Relaxed structures: Fm-3m Ar(100) on R-3c Al2O3(11-23)

3 cells of Ar(100) on 1 of Al2O3(11-23), with [001] along [01-1-1]; the film is strained by +3.2% and −2.3% in the plane and −0.3% along its normal. The learned potential PET-MAD placed the film on the substrate, for up to three pairs of terminations. DFT then relaxed up to 6 Å on each side of the interface, with the rest of the substrate held and the rest of the film rigid, and the same atoms of each slab alone.

The interface (Al32Ar21O48), relaxed in r2SCAN+rVV10:
101
Lattice="5.1145 0 0 2.2049 7.9246 0 0 0 48" pbc="T T F"
Al 4.416 0.337 6.982
O 2.74 0.616 6.992
O 3.431 3.357 7.152
O 4.097 5.739 7.176
O 6.19 3.881 7.263
Al 2.481 4.957 7.336
O 6.714 6.601 7.409
O 0.41 1.463 7.489
Al 2.046 2.3 7.476
Al 4.71 4.222 8.167
Al 4.776 6.993 8.19
O 2.776 4.918 9.16
Al 5.369 1.388 9.35
O 2.008 2.165 9.318
O 3.492 7.645 9.298
O 3.901 0.231 9.423
O 5.398 5.72 9.464
Al 2.025 6.515 9.543
O 4.568 3.009 9.637
Al 2.791 3.528 10.305
Al 2.469 0.737 10.534
O 0.639 1.24 11.199
O 1.324 4.016 11.356
Al 5.324 5.634 11.357
O 1.999 6.443 11.356
O 3.206 2.07 11.591
Al 4.996 2.879 11.59
O 3.881 4.497 11.591
O 4.556 7.27 11.759
Al 2.766 7.768 12.398
Al 2.439 5.013 12.63
O 5.763 5.512 13.268
O 4.234 0.361 13.437
Al 3.119 1.978 13.438
O 4.909 2.788 13.437
O 1.676 0.841 13.671
O 3.206 6.339 13.671
Al 4.996 7.148 13.67
O 2.351 3.615 13.84
Al 5.676 4.113 14.478
Al 5.348 1.358 14.711
O 3.558 1.856 15.349
O 4.234 4.63 15.518
Al 3.119 6.247 15.518
O 4.909 7.057 15.518
O 1.001 2.683 15.752
Al 2.791 3.492 15.751
O 1.676 5.11 15.752
O 2.352 7.884 15.921
Al 3.471 0.457 16.559
Al 5.348 5.627 16.791
O 3.558 6.125 17.429
O 2.029 0.974 17.598
Al 0.914 2.592 17.599
O 2.704 3.401 17.598
O 4.588 1.456 17.83
O 6.139 6.938 17.822
Al 2.805 7.779 17.865
O 5.271 4.229 17.996
Al 3.447 4.734 18.652
Al 3.123 1.945 18.883
O 1.343 2.458 19.556
Al 6.087 6.868 19.643
O 2.72 7.68 19.736
O 2.018 5.243 19.76
O 3.9 3.302 19.878
Al 5.665 4.083 19.855
O 4.621 5.744 19.897
O 3.131 0.546 20.025
Al 1.199 1.226 21.009
Al 3.317 6.376 21.005
Al 3.862 3.164 21.713
O 5.499 4.01 21.708
Al 3.43 0.503 21.842
O 6.526 6.781 21.762
O 4.837 1.577 21.928
O 2.475 2.095 22.037
O 4.025 7.629 22.013
O 3.145 4.84 22.222
Al 1.466 5.137 22.278
Ar 5.627 5.456 24.691
Ar 0.629 0.273 24.993
Ar 3.131 2.897 25.172
Ar 3.214 0.229 27.631
Ar 2.971 5.569 27.599
Ar 5.656 2.917 27.682
Ar 0.65 0.266 30.237
Ar 3.09 2.907 30.237
Ar 5.53 5.549 30.237
Ar 3.207 0.266 32.817
Ar 5.647 2.907 32.817
Ar 2.972 5.549 32.817
Ar 0.65 0.266 35.397
Ar 3.09 2.907 35.397
Ar 5.53 5.549 35.397
Ar 3.197 0.256 38.112
Ar 5.637 2.897 38.112
Ar 2.963 5.539 38.112
Ar 0.633 0.242 40.846
Ar 3.073 2.883 40.846
Ar 5.513 5.525 40.846

The strained slab of Fm-3m Ar(100) alone (Ar21), relaxed in r2SCAN+rVV10:
21
Lattice="5.1145 0 0 2.2049 7.9246 0 0 0 30.24" pbc="T T F"
Ar 0.61 0.232 7.101
Ar 3.061 2.868 7.107
Ar 5.5 5.522 7.091
Ar 3.184 0.257 9.839
Ar 5.624 2.893 9.833
Ar 2.943 5.542 9.836
Ar 0.641 0.292 12.54
Ar 3.081 2.934 12.54
Ar 5.521 5.575 12.54
Ar 3.198 0.292 15.12
Ar 5.638 2.934 15.12
Ar 2.964 5.575 15.12
Ar 0.641 0.292 17.7
Ar 3.081 2.934 17.7
Ar 5.521 5.575 17.7
Ar 3.189 0.282 20.415
Ar 5.628 2.924 20.415
Ar 2.954 5.565 20.415
Ar 0.624 0.269 23.149
Ar 3.064 2.91 23.149
Ar 5.504 5.552 23.149
